Relaxed structures from a DFT study of F on O's site in amorphous In-Ga-Zn oxide (In:Ga:Zn = 3:1:1)

They can include metastable forms and reference structures, such as a clean host or a free molecule. Learned potentials proposed many of the starting structures, and made any amorphous part.

A periodic cell (FGa14In42O97Zn14, charge +1), relaxed in r2SCAN:
168
Lattice="13.0071 0 0 0 13.0071 0 0 0 13.0071" pbc="T T T"
O 2.295 8.528 0.03
O 3.683 11.276 0.224
O 8.158 8.394 0.287
O 6.471 10.604 0.372
O 10.313 5.748 0.491
Ga 4.969 5.982 0.575
Ga 11.63 7.076 0.631
Zn 11.552 10.334 0.623
O 6.856 5.517 0.656
Ga 1.797 6.882 0.696
Zn 8.457 10.373 0.72
O 8.927 0.618 0.783
Ga 8.063 2.181 0.866
In 3.225 3.442 0.932
In 12.569 2.37 0.989
O 1.167 3.765 0.954
In 1.886 10.353 0.967
O 5.388 7.712 1.13
O 1.583 12.617 1.233
Ga 3.249 0.396 1.355
Ga 5.087 11.022 1.445
O 6.282 2.261 1.455
O 12.066 8.686 1.525
O 4.463 4.78 1.997
In 7.429 7.324 1.963
O 11.602 11.758 2.077
Zn 10.034 0.014 2.202
O 8.615 3.388 2.225
O 4.766 12.695 2.241
In 6.572 4.21 2.33
O 11.742 3.67 2.353
In 10.086 5.003 2.441
O 8.897 11.239 2.405
O 1.799 6.651 2.492
O 3.407 1.97 2.565
O 11.897 6.392 2.666
In 0.418 4.973 2.867
O 1.191 10.142 2.862
O 4.415 10.119 2.872
O 0.278 1.55 3.045
O 9.07 6.718 3.045
In 0.424 12.198 3.135
In 5.52 1.432 3.267
Ga 12.249 8.11 3.275
O 6.341 6.054 3.402
In 3.501 5.868 3.516
O 7.45 8.995 3.489
Zn 10.565 10.917 3.551
O 10.296 1.134 3.772
Ga 2.001 1.755 3.802
O 2.107 4.185 3.797
O 2.26 12.891 3.879
In 7.603 11.309 4.029
O 7.257 0.451 4.082
In 11.798 2.636 4.231
O 6.537 3.191 4.231
In 5.487 8.783 4.191
Zn 2.127 9.025 4.174
O 10.945 9.144 4.161
In 8.61 2.384 4.255
O 3.665 7.798 4.434
In 3.929 11.73 4.354
O 9.951 4.074 4.465
In 9.16 8.099 4.581
O 0.341 8.156 4.809
O 12.203 11.73 4.814
O 12.589 4.565 4.998
O 4.752 0.629 5.149
O 5.827 10.732 5.117
O 9.326 11.528 5.17
In 6.309 5.199 5.291
O 4.217 5.235 5.365
O 2.771 10.399 5.394
Zn 10.785 12.996 5.475
O 1.894 2.118 5.594
Ga 10.904 5.131 5.674
O 10.457 6.905 5.78
In 12.404 9.921 5.755
In 2.027 4.308 5.911
O 6.115 7.428 5.861
O 11.794 1.705 6.092
In 6.799 0.789 6.2
O 8.659 1.721 6.252
O 8.581 8.992 6.448
O 1.953 6.339 6.508
In 3.941 7.043 6.548
In 3.587 1.382 6.753
Ga 0.554 7.41 6.793
O 7.031 4.361 6.974
Zn 0.366 1.889 7.15
Zn 5.522 10.719 7.078
Ga 7.257 7.912 7.215
O 0.719 9.166 7.218
In 9.108 11.134 7.242
O 3.52 3.519 7.292
O 10.445 4.435 7.338
O 11.004 9.976 7.301
In 2.407 10.448 7.425
O 7.044 12.093 7.434
O 10.543 12.745 7.52
In 10.277 1.914 7.641
O 0.769 3.924 7.606
O 5.535 1.633 7.702
In 10.284 7.942 7.662
O 3.724 8.816 7.73
O 4.062 11.961 7.681
O 12.259 6.825 8.026
O 0.904 11.839 7.967
O 8.447 6.826 8.079
O 2 1.391 8.192
In 5.375 3.97 8.232
O 5.033 6.192 8.222
O 6.339 9.197 8.231
Zn 11.999 11.596 8.231
In 8.458 4.795 8.521
In 12.09 4.574 8.607
O 12.042 2.364 8.884
In 2.185 3.296 9.012
In 5.614 12.956 9.013
O 9.252 2.95 9.108
In 4.796 7.931 9.325
O 8.823 10.761 9.3
In 1.899 12.835 9.529
O 10.311 8.377 9.727
Ga 7.223 10.055 9.676
O 6.837 4.07 9.772
O 4.101 3.368 9.892
O 11.976 11.072 10.099
O 3.082 6.926 10.19
O 5.938 11.239 10.185
In 12.124 7.441 10.319
O 3.874 0.199 10.368
O 2.196 10.882 10.418
In 8.284 1.921 10.545
O 11.853 5.398 10.484
Zn 10.264 10.33 10.523
O 6.438 1.095 10.639
O 0.811 8.589 10.559
O 7.269 8.558 10.743
O 9.957 0.71 10.767
In 11.833 1.632 10.84
O 1.664 4.223 10.769
Ga 0.445 10.375 10.837
O 8.861 5.637 10.937
O 0.683 0.662 10.96
In 3.554 5.11 11.03
O 4.343 9.084 11.124
Ga 2.543 8.323 11.217
In 4.134 11.245 11.204
In 4.728 1.988 11.382
F 5.556 6.487 11.528
In 9.114 7.645 11.469
In 7.07 4.746 11.701
Zn 10.375 4.703 11.847
Zn 0.248 4.636 11.969
O 11.088 8.017 12.11
O 11.779 3.317 12.162
O 8.27 3.095 12.286
O 4.891 3.984 12.36
Zn 10.049 12.792 12.436
In 6.097 8.734 12.458
O 9.975 10.836 12.49
O 0.268 10.776 12.646
Zn 0.478 12.768 12.639
O 3.436 1.572 12.947
O 0.23 6.348 12.934
O 11.832 0.715 13.002
O 3.182 5.876 12.986

A periodic cell (FGa14In42O97Zn14, charge +1), relaxed in HSE06:
168
Lattice="13.0071 0 0 0 13.0071 0 0 0 13.0071" pbc="T T T"
O 11.872 0.748 0.002
O 2.285 8.529 0.029
O 3.7 11.243 0.201
O 8.167 8.384 0.303
O 6.474 10.595 0.374
O 10.348 5.737 0.519
Ga 4.983 5.976 0.573
Ga 11.64 7.074 0.628
Zn 11.565 10.336 0.628
O 6.854 5.49 0.651
Ga 1.805 6.883 0.705
Zn 8.457 10.375 0.724
O 8.946 0.633 0.788
Ga 8.058 2.179 0.873
In 3.239 3.44 0.942
In 1.904 10.367 0.942
In 12.58 2.397 0.996
O 1.189 3.757 0.982
O 5.417 7.701 1.121
O 1.604 12.622 1.222
Ga 3.249 0.421 1.365
Ga 5.092 11.039 1.433
O 6.288 2.249 1.484
O 12.037 8.674 1.539
O 4.46 4.789 2.003
In 7.44 7.313 1.967
O 11.594 11.761 2.085
Zn 10.015 0.014 2.229
O 8.615 3.388 2.225
O 4.762 12.709 2.224
In 6.572 4.198 2.327
O 11.748 3.667 2.369
O 8.882 11.242 2.425
In 10.089 5 2.453
O 1.794 6.649 2.493
O 3.395 1.974 2.581
O 11.902 6.376 2.689
O 1.22 10.162 2.827
In 0.415 4.972 2.88
O 4.455 10.149 2.878
O 9.081 6.718 3.043
O 0.269 1.547 3.06
In 0.423 12.182 3.121
In 5.523 1.424 3.281
Ga 12.22 8.091 3.283
O 6.385 6.021 3.393
In 3.482 5.871 3.509
O 7.449 8.973 3.501
Zn 10.558 10.899 3.549
O 10.283 1.14 3.791
Ga 1.988 1.726 3.809
O 2.091 4.227 3.825
O 2.248 12.875 3.877
O 7.241 0.439 4.108
In 7.609 11.31 4.053
In 11.789 2.63 4.238
O 6.537 3.178 4.224
In 5.491 8.801 4.194
Zn 2.124 9.036 4.159
O 10.919 9.126 4.165
In 8.603 2.389 4.264
In 3.932 11.735 4.345
O 3.679 7.803 4.405
O 9.94 4.068 4.469
In 9.141 8.081 4.591
O 0.329 8.178 4.793
O 12.205 11.707 4.802
O 12.563 4.545 5.014
O 4.73 0.625 5.146
O 5.842 10.734 5.118
O 9.324 11.516 5.186
In 6.289 5.196 5.272
O 4.213 5.253 5.346
O 2.802 10.395 5.381
Zn 10.799 12.984 5.477
O 1.904 2.136 5.59
Ga 10.886 5.123 5.68
In 12.37 9.903 5.744
O 10.432 6.893 5.789
O 6.11 7.432 5.85
In 2.014 4.325 5.919
O 11.79 1.707 6.101
In 6.803 0.79 6.213
O 8.653 1.72 6.246
O 1.945 6.353 6.49
In 3.934 7.054 6.514
O 8.569 8.972 6.459
In 3.596 1.44 6.736
Ga 0.557 7.427 6.799
O 6.989 4.362 6.952
Zn 5.545 10.729 7.079
Zn 0.368 1.911 7.151
Ga 7.238 7.896 7.223
O 0.715 9.186 7.186
In 9.116 11.128 7.248
O 3.519 3.551 7.292
O 10.994 9.956 7.294
O 10.433 4.45 7.357
In 2.411 10.454 7.395
O 7.051 12.101 7.438
O 10.552 12.73 7.521
In 10.27 1.885 7.644
O 0.775 3.931 7.623
O 5.514 1.615 7.684
In 10.258 7.929 7.663
O 3.676 8.791 7.716
O 4.073 11.908 7.716
O 12.258 6.839 8.014
O 0.926 11.836 7.971
O 8.433 6.801 8.068
O 2.019 1.404 8.186
In 5.358 4.033 8.24
O 5.014 6.222 8.188
O 6.319 9.176 8.248
Zn 12.017 11.569 8.232
In 8.436 4.764 8.465
In 12.088 4.584 8.596
O 12.004 2.392 8.893
O 9.147 2.889 9.046
In 2.2 3.301 9.01
In 5.594 12.956 9.007
In 4.741 7.934 9.297
O 8.811 10.749 9.288
In 1.915 12.837 9.514
O 10.305 8.362 9.721
Ga 7.209 10.055 9.678
O 6.818 4.187 9.753
O 4.109 3.381 9.887
O 11.983 11.028 10.089
O 3.084 6.903 10.209
O 5.94 11.252 10.19
In 12.12 7.459 10.299
O 3.873 0.198 10.37
O 2.193 10.903 10.434
O 11.892 5.417 10.464
Zn 10.254 10.336 10.519
O 6.426 1.128 10.597
In 8.3 1.876 10.558
O 0.819 8.582 10.563
O 9.992 0.727 10.787
In 11.858 1.653 10.845
O 1.686 4.197 10.772
O 7.303 8.593 10.778
Ga 0.458 10.369 10.84
O 0.673 0.646 10.927
O 8.888 5.647 10.991
In 3.552 5.097 11.055
O 4.343 9.071 11.105
Ga 2.547 8.302 11.228
In 4.132 11.233 11.186
In 4.724 1.992 11.373
F 5.564 6.478 11.546
In 9.119 7.651 11.481
In 7.099 4.756 11.694
Zn 10.426 4.746 11.851
Zn 0.269 4.654 11.953
O 11.095 7.992 12.097
O 11.806 3.331 12.156
O 8.206 3.054 12.271
O 4.859 3.97 12.37
In 6.109 8.733 12.463
O 9.983 10.845 12.496
Zn 10.088 12.806 12.458
O 0.276 10.781 12.645
Zn 0.496 12.777 12.626
O 3.458 1.581 12.955
O 3.195 5.897 12.991
O 0.241 6.342 12.954

A periodic cell (FGa14In42O97Zn14, charge -1), relaxed in r2SCAN:
168
Lattice="13.0071 0 0 0 13.0071 0 0 0 13.0071" pbc="T T T"
O 3.272 5.9 0.057
O 3.642 11.177 0.138
O 8.141 8.373 0.407
O 6.435 10.529 0.412
O 10.299 5.729 0.522
Zn 11.525 10.337 0.64
O 6.783 5.67 0.655
Ga 1.787 6.859 0.668
Ga 11.608 7.069 0.685
Zn 8.415 10.34 0.75
O 8.898 0.591 0.764
Ga 8.103 2.186 0.832
Ga 4.99 6.458 0.817
In 3.322 3.543 0.907
In 1.859 10.351 0.943
In 12.567 2.413 0.972
O 1.205 3.787 0.975
O 1.553 12.62 1.178
Ga 3.161 0.495 1.427
O 6.323 2.256 1.412
Ga 5.025 11.072 1.386
O 12.057 8.698 1.553
O 4.553 4.838 2.031
In 7.555 7.311 2.126
O 11.608 11.788 2.075
O 4.752 12.764 2.115
Zn 10.019 0.018 2.184
O 8.67 3.355 2.201
O 11.723 3.704 2.346
In 6.587 4.194 2.263
O 8.907 11.244 2.411
In 10.038 5.069 2.506
O 1.817 6.656 2.471
O 5.31 7.337 2.481
O 3.458 2.079 2.554
O 11.981 6.388 2.66
In 0.459 4.951 2.821
O 1.163 10.19 2.844
O 4.318 10.222 2.849
O 9.471 7.082 2.884
O 0.285 1.607 3.025
In 0.44 12.257 3.124
In 5.527 1.415 3.223
Ga 12.209 8.111 3.309
O 7.336 5.666 3.533
In 3.562 6.038 3.463
O 7.486 9.045 3.583
Zn 10.574 10.949 3.551
O 2.328 0.009 3.684
O 10.278 1.144 3.764
Ga 2.015 1.925 3.763
O 2.116 4.149 3.793
In 7.583 11.262 4.039
O 7.229 0.384 4.065
In 5.412 8.791 4.076
In 8.591 2.402 4.228
In 11.784 2.654 4.21
O 6.505 3.091 4.217
Zn 2.057 9.124 4.214
O 11.005 9.223 4.234
In 3.873 11.759 4.372
O 9.969 4.093 4.472
O 3.536 7.928 4.571
In 9.208 8.173 4.621
O 12.217 11.798 4.813
O 0.322 8.167 4.852
O 12.615 4.577 5.007
O 4.722 0.633 5.137
O 5.735 10.705 5.12
O 4.305 5.304 5.24
O 9.309 11.529 5.183
In 6.386 5.155 5.271
O 2.5 10.618 5.397
Zn 10.754 0.007 5.47
O 1.858 2.119 5.588
Ga 10.929 5.155 5.676
O 10.471 6.924 5.793
O 6.155 7.407 5.773
In 12.454 10.002 5.789
In 1.958 4.342 5.885
O 11.783 1.73 6.08
In 6.77 0.768 6.16
O 8.632 1.727 6.229
O 1.956 6.341 6.544
In 3.956 7.055 6.499
O 8.591 9.001 6.496
In 3.577 1.455 6.722
Ga 0.55 7.429 6.788
O 7.048 4.338 7.002
Zn 5.459 10.614 7.097
Zn 0.353 1.898 7.164
O 3.519 3.588 7.227
Ga 7.242 7.883 7.181
O 10.448 4.433 7.314
O 0.722 9.178 7.266
O 11.005 10.01 7.309
In 9.074 11.144 7.256
O 7.003 12.071 7.4
In 2.38 10.491 7.464
O 10.495 12.78 7.519
In 10.258 1.95 7.614
O 0.753 3.952 7.616
O 5.517 1.632 7.678
In 10.284 7.968 7.684
O 3.776 8.879 7.659
O 4.047 11.932 7.69
O 0.84 11.921 7.925
O 12.249 6.835 8.024
O 5.028 6.183 8.121
O 8.45 6.814 8.057
O 2.019 1.463 8.195
In 5.388 3.97 8.231
Zn 11.951 11.645 8.245
O 6.349 9.123 8.268
In 12.063 4.58 8.609
In 8.457 4.808 8.555
O 12.041 2.359 8.868
In 2.205 3.392 8.996
In 5.591 12.94 8.982
O 9.34 3.005 9.142
In 4.744 7.86 9.299
O 8.782 10.754 9.305
In 1.84 12.9 9.51
Ga 7.192 10.022 9.72
O 6.89 3.935 9.789
O 10.281 8.369 9.757
O 4.112 3.386 9.854
O 11.914 11.092 10.101
O 2.984 6.858 10.161
O 5.899 11.228 10.152
O 3.832 0.193 10.344
O 2.111 10.936 10.321
In 12.079 7.436 10.361
In 8.192 2.025 10.498
O 11.823 5.392 10.485
O 0.757 8.607 10.541
Zn 10.215 10.307 10.533
O 6.406 1.069 10.623
O 9.867 0.769 10.772
In 11.757 1.655 10.832
O 1.719 4.209 10.826
Ga 0.399 10.397 10.813
O 0.6 0.672 10.944
F 5.573 6.277 10.904
O 7.284 8.627 10.887
O 8.798 5.654 10.97
O 4.21 9.082 10.964
In 3.63 5.12 11.091
In 4.068 11.203 11.124
Ga 2.488 8.287 11.169
In 4.67 1.945 11.369
In 9.065 7.644 11.574
In 6.967 4.767 11.726
Zn 0.232 4.65 11.924
Zn 10.281 4.668 11.891
O 11.763 3.341 12.153
O 11.056 8.003 12.154
O 8.299 3.163 12.283
O 4.933 3.872 12.318
Zn 9.989 12.782 12.393
O 9.948 10.829 12.498
In 5.981 8.591 12.562
O 0.231 10.777 12.627
Zn 0.415 12.78 12.626
O 0.207 6.347 12.921
O 11.785 0.752 13.003
O 3.359 1.616 12.958
O 2.252 8.509 13.002

A periodic cell (FGa14In42O97Zn14, charge -1), relaxed in HSE06:
168
Lattice="13.0071 0 0 0 13.0071 0 0 0 13.0071" pbc="T T T"
O 11.826 0.784 0.002
O 3.291 5.924 0.064
O 3.665 11.205 0.127
O 8.16 8.363 0.432
O 6.445 10.531 0.415
O 10.343 5.717 0.549
Zn 11.53 10.341 0.643
O 6.775 5.652 0.657
Ga 1.809 6.893 0.658
Ga 11.627 7.067 0.678
O 8.913 0.61 0.776
Ga 8.086 2.187 0.842
Ga 5.003 6.461 0.82
Zn 8.418 10.347 0.753
In 3.331 3.539 0.925
In 1.886 10.375 0.912
In 12.58 2.438 0.977
O 1.226 3.78 0.997
O 1.583 12.639 1.18
Ga 3.198 0.499 1.347
O 6.316 2.249 1.444
Ga 5.042 11.086 1.381
O 12.017 8.688 1.564
O 4.546 4.828 2.038
In 7.558 7.296 2.134
O 11.589 11.783 2.085
O 4.747 12.779 2.097
Zn 9.99 0.017 2.218
O 8.667 3.357 2.202
In 6.577 4.187 2.266
O 11.751 3.703 2.364
O 8.888 11.247 2.433
In 10.055 5.055 2.51
O 1.822 6.714 2.45
O 5.333 7.334 2.475
O 3.398 2.034 2.56
O 11.986 6.376 2.675
In 0.481 4.977 2.798
O 1.194 10.186 2.799
O 9.452 7.039 2.92
O 4.373 10.242 2.856
O 0.267 1.577 3.034
In 0.421 12.201 3.108
In 5.523 1.4 3.237
Ga 12.183 8.093 3.313
O 7.317 5.646 3.529
In 3.54 6.03 3.463
O 7.495 9.028 3.6
Zn 10.553 10.922 3.552
O 10.267 1.155 3.784
Ga 1.991 1.767 3.77
O 2.136 4.321 3.812
O 2.266 12.922 3.781
O 7.195 0.352 4.091
In 5.419 8.777 4.071
In 7.581 11.244 4.064
In 8.589 2.419 4.238
In 11.789 2.651 4.216
O 6.509 3.068 4.211
Zn 2.051 9.103 4.193
O 10.973 9.195 4.234
In 3.883 11.733 4.384
O 9.974 4.087 4.471
O 3.552 7.917 4.551
In 9.188 8.146 4.639
O 0.305 8.179 4.84
O 12.208 11.756 4.806
O 12.601 4.554 5.032
O 4.682 0.628 5.13
O 5.752 10.686 5.125
O 4.331 5.328 5.233
O 9.301 11.513 5.198
In 6.378 5.17 5.259
O 2.559 10.558 5.396
O 1.862 2.175 5.548
Zn 10.764 12.999 5.464
Ga 10.922 5.148 5.681
O 10.455 6.912 5.808
O 6.168 7.41 5.779
In 12.41 9.966 5.779
In 1.896 4.369 5.872
O 11.785 1.726 6.085
In 6.77 0.771 6.163
O 8.627 1.724 6.221
O 1.944 6.351 6.544
In 3.951 7.045 6.481
O 8.587 8.979 6.517
In 3.581 1.557 6.68
Ga 0.554 7.443 6.808
O 7.014 4.325 6.973
Zn 5.506 10.622 7.097
Zn 0.342 1.924 7.183
O 3.504 3.639 7.221
Ga 7.228 7.872 7.204
O 0.706 9.194 7.243
O 10.441 4.449 7.328
O 10.996 9.991 7.311
In 9.084 11.137 7.261
In 2.393 10.464 7.442
O 7.015 12.087 7.4
O 10.513 12.76 7.513
O 5.489 1.613 7.649
In 10.257 1.907 7.61
O 0.747 3.957 7.634
In 10.261 7.954 7.691
O 3.711 8.805 7.671
O 4.073 11.827 7.756
O 0.877 11.895 7.948
O 12.244 6.846 8.023
O 5.033 6.199 8.11
O 8.438 6.784 8.057
O 2.036 1.474 8.17
In 5.375 4.029 8.234
Zn 11.978 11.612 8.243
O 6.331 9.112 8.289
In 8.44 4.768 8.481
In 12.054 4.587 8.604
O 12.012 2.378 8.875
In 2.217 3.403 8.985
In 5.574 12.936 8.968
O 9.268 2.953 9.07
In 4.701 7.851 9.287
O 8.77 10.748 9.291
In 1.864 12.906 9.495
Ga 7.18 10.029 9.729
O 4.116 3.415 9.838
O 6.894 3.991 9.77
O 10.275 8.363 9.754
O 11.911 11.078 10.101
O 2.973 6.85 10.182
O 5.921 11.259 10.179
O 3.837 0.206 10.336
In 12.074 7.457 10.338
O 2.102 10.977 10.387
In 8.199 2.019 10.501
O 11.851 5.414 10.467
O 0.747 8.623 10.53
Zn 10.203 10.317 10.526
O 6.399 1.103 10.568
O 9.891 0.808 10.795
In 11.782 1.67 10.84
O 1.738 4.197 10.817
Ga 0.397 10.411 10.827
O 0.601 0.665 10.914
F 5.567 6.281 10.901
O 7.323 8.668 10.921
O 4.193 9.098 10.921
O 8.811 5.666 11.038
In 3.626 5.126 11.11
Ga 2.483 8.306 11.147
In 4.078 11.207 11.107
In 4.682 1.974 11.331
In 9.07 7.65 11.591
In 6.974 4.779 11.717
Zn 0.251 4.674 11.898
Zn 10.328 4.714 11.893
O 11.79 3.356 12.145
O 11.065 7.978 12.14
O 8.227 3.131 12.278
O 4.924 3.877 12.306
Zn 10.008 12.805 12.41
O 9.951 10.844 12.5
In 6.009 8.592 12.575
O 0.232 10.793 12.64
Zn 0.438 12.796 12.618
O 3.394 1.649 12.93
O 0.231 6.347 12.935
O 2.246 8.538 12.972
